Relaxed structures: F-43m BN(110) on Fm-3m CaTe(100)

9 cells of BN(110) on 4 of CaTe(100), with [1-11] along [001]; the film is strained by +1.7% and −4.1% in the plane and +0.7% along its normal. The learned potential PET-MAD placed the film on the substrate, for up to three pairs of terminations. DFT then relaxed up to 6 Å on each side of the interface, with the rest of the substrate held and the rest of the film rigid, and the same atoms of each slab alone.

The interface (B99Ca24N99Te24), relaxed in r2SCAN+rVV10:
246
Lattice="4.497 4.497 0 -8.994 8.994 0 0 0 46.08" pbc="T T F"
Te -4.494 4.496 7.128
Te 0.003 4.496 7.128
Te -8.991 8.993 7.128
Te -4.494 8.993 7.128
Ca -2.244 2.248 7.293
Ca -6.741 6.745 7.293
Ca -2.244 6.745 7.293
Ca -6.741 11.242 7.293
Ca -4.49 4.5 10.334
Ca 0.007 4.5 10.334
Ca -8.987 8.997 10.334
Ca -4.49 8.997 10.334
Te -2.246 2.25 10.386
Te 2.251 2.25 10.386
Te -6.743 6.747 10.386
Te -2.246 6.747 10.386
Te 0 0 13.539
Ca -2.248 2.248 13.539
Ca 2.249 2.248 13.539
Te -4.497 4.497 13.539
Te 0 4.497 13.539
Ca -6.746 6.745 13.539
Ca -2.248 6.745 13.539
Te -4.497 8.994 13.539
Ca 0 0 16.719
Te -2.248 2.248 16.719
Te 2.249 2.248 16.719
Ca -4.497 4.497 16.719
Ca 0 4.497 16.719
Te -6.746 6.745 16.719
Te -2.248 6.745 16.719
Ca -4.497 8.994 16.719
Te -4.5 13.483 19.839
Ca -2.229 2.299 19.855
Te -4.475 4.536 19.942
Te 0.018 4.548 19.863
Ca -2.228 6.788 19.929
Te -4.496 8.973 19.914
Ca -6.745 11.23 19.865
Ca -2.25 11.222 19.92
Ca -4.5 13.466 22.913
Te -2.197 2.34 22.957
Ca 0.036 4.588 22.96
Te -6.763 11.214 22.981
Ca -4.514 8.968 23.093
Te -2.274 11.208 23.114
Ca -4.441 4.592 23.166
Te -2.19 6.869 23.246
N -0.131 2.464 26.127
N -3.155 5.422 26.095
N -0.615 5.917 26.102
N -6.135 8.499 26.128
N -3.658 8.994 26.07
N -1.132 9.451 26.09
N -4.146 12.503 26.104
N 2.362 2.984 26.168
B -2.007 6.366 26.187
N 1.869 6.434 26.159
B -1.504 2.856 26.331
B -4.502 5.852 26.33
B 0.505 6.828 26.338
B -7.5 8.896 26.339
B -5.011 9.397 26.349
B -2.504 9.893 26.258
B 0.997 3.368 26.366
B 3.484 3.887 26.366
N -2.155 7.415 27.339
B -3.529 8.033 27.331
B -1.038 8.52 27.343
B -0.031 1.548 27.387
N -1.657 3.924 27.39
N 0.843 4.427 27.418
B -3.039 4.528 27.361
N 3.349 4.938 27.418
B -0.537 5.033 27.372
B 1.965 5.535 27.398
N -4.65 6.928 27.373
B -6.028 7.541 27.353
N 0.341 7.91 27.383
N -7.644 9.938 27.406
N -5.145 10.444 27.403
N -2.649 10.931 27.364
B -6.526 11.048 27.389
B -4.026 11.545 27.359
N -0.159 2.421 28.707
N 2.343 2.921 28.714
B -1.541 3.044 28.711
B 0.961 3.542 28.72
B 3.466 4.044 28.718
N -3.159 5.415 28.688
N -0.663 5.915 28.692
B -4.535 6.038 28.702
N 1.836 6.416 28.711
B -2.04 6.539 28.682
B 0.455 7.038 28.709
N -6.149 8.414 28.695
N -3.65 8.911 28.679
B -7.527 9.041 28.712
N -1.159 9.409 28.683
B -5.027 9.539 28.71
B -2.534 10.036 28.693
N -4.147 12.413 28.696
B -0.039 1.55 29.975
N -1.656 3.92 29.975
N 0.843 4.42 29.975
B -3.037 4.548 29.975
N 3.341 4.92 29.975
B -0.539 5.047 29.975
B 1.96 5.547 29.975
N -4.654 6.918 29.975
N -2.155 7.418 29.975
B -6.035 7.546 29.975
N 0.343 7.918 29.975
B -3.537 8.045 29.975
B -1.038 8.545 29.975
N -7.652 9.916 29.975
N -5.153 10.416 29.975
N -2.655 10.916 29.975
B -6.535 11.043 29.975
B -4.036 11.543 29.975
N -0.157 2.421 31.26
N 2.342 2.921 31.26
B -1.538 3.049 31.26
B 0.96 3.548 31.26
B 3.459 4.048 31.26
N -3.155 5.419 31.26
N -0.656 5.919 31.26
B -4.536 6.047 31.26
N 1.842 6.419 31.26
B -2.038 6.546 31.26
B 0.461 7.046 31.26
N -6.153 8.417 31.26
N -3.654 8.917 31.26
B -7.534 9.045 31.26
N -1.156 9.417 31.26
B -5.036 9.544 31.26
B -2.537 10.044 31.26
N -4.154 12.415 31.26
B -0.039 1.55 32.545
N -1.656 3.92 32.545
N 0.843 4.42 32.545
B -3.037 4.548 32.545
N 3.341 4.92 32.545
B -0.539 5.047 32.545
B 1.96 5.547 32.545
N -4.654 6.918 32.545
N -2.155 7.418 32.545
B -6.035 7.546 32.545
N 0.343 7.918 32.545
B -3.537 8.045 32.545
B -1.038 8.545 32.545
N -7.652 9.916 32.545
N -5.153 10.416 32.545
N -2.655 10.916 32.545
B -6.535 11.043 32.545
B -4.036 11.543 32.545
N -0.157 2.421 33.83
N 2.342 2.921 33.83
B -1.538 3.049 33.83
B 0.96 3.548 33.83
B 3.459 4.048 33.83
N -3.155 5.419 33.83
N -0.656 5.919 33.83
B -4.536 6.047 33.83
N 1.842 6.419 33.83
B -2.038 6.546 33.83
B 0.461 7.046 33.83
N -6.153 8.417 33.83
N -3.654 8.917 33.83
B -7.534 9.045 33.83
N -1.156 9.417 33.83
B -5.036 9.544 33.83
B -2.537 10.044 33.83
N -4.154 12.415 33.83
B -0.039 1.55 35.115
N -1.656 3.92 35.115
N 0.843 4.42 35.115
B -3.037 4.548 35.115
N 3.341 4.92 35.115
B -0.539 5.047 35.115
B 1.96 5.547 35.115
N -4.654 6.918 35.115
N -2.155 7.418 35.115
B -6.035 7.546 35.115
N 0.343 7.918 35.115
B -3.537 8.045 35.115
B -1.038 8.545 35.115
N -7.652 9.916 35.115
N -5.153 10.416 35.115
N -2.655 10.916 35.115
B -6.535 11.043 35.115
B -4.036 11.543 35.115
N -0.157 2.42 36.393
N 2.342 2.92 36.393
B -1.537 3.046 36.375
B 0.961 3.546 36.375
B 3.459 4.046 36.375
N -3.155 5.418 36.393
N -0.656 5.918 36.393
B -4.535 6.044 36.375
N 1.842 6.418 36.393
B -2.037 6.544 36.375
B 0.461 7.044 36.375
N -6.153 8.416 36.393
N -3.654 8.916 36.393
B -7.533 9.042 36.375
N -1.156 9.416 36.393
B -5.035 9.542 36.375
B -2.537 10.042 36.375
N -4.154 12.414 36.393
B -0.038 1.547 37.719
N -1.655 3.937 37.697
N 0.843 4.436 37.697
B -3.036 4.545 37.719
N 3.341 4.936 37.697
B -0.537 5.045 37.719
B 1.961 5.544 37.719
N -4.653 6.935 37.697
N -2.155 7.434 37.697
B -6.034 7.543 37.719
N 0.344 7.934 37.697
B -3.535 8.043 37.719
B -1.037 8.542 37.719
N -7.651 9.933 37.697
N -5.153 10.432 37.697
N -2.655 10.932 37.697
B -6.533 11.041 37.719
B -4.035 11.54 37.719
B -1.507 2.861 38.747
B 0.992 3.361 38.747
B 3.49 3.861 38.747
B -4.505 5.859 38.747
B -2.006 6.359 38.747
B 0.492 6.859 38.747
B -7.503 8.857 38.747
B -5.004 9.357 38.747
B -2.506 9.857 38.747
N -0.143 2.471 38.974
N 2.356 2.97 38.974
N -3.141 5.469 38.974
N -0.642 5.968 38.974
N 1.856 6.468 38.974
N -6.139 8.467 38.974
N -3.64 8.966 38.974
N -1.142 9.466 38.974
N -4.14 12.464 38.974
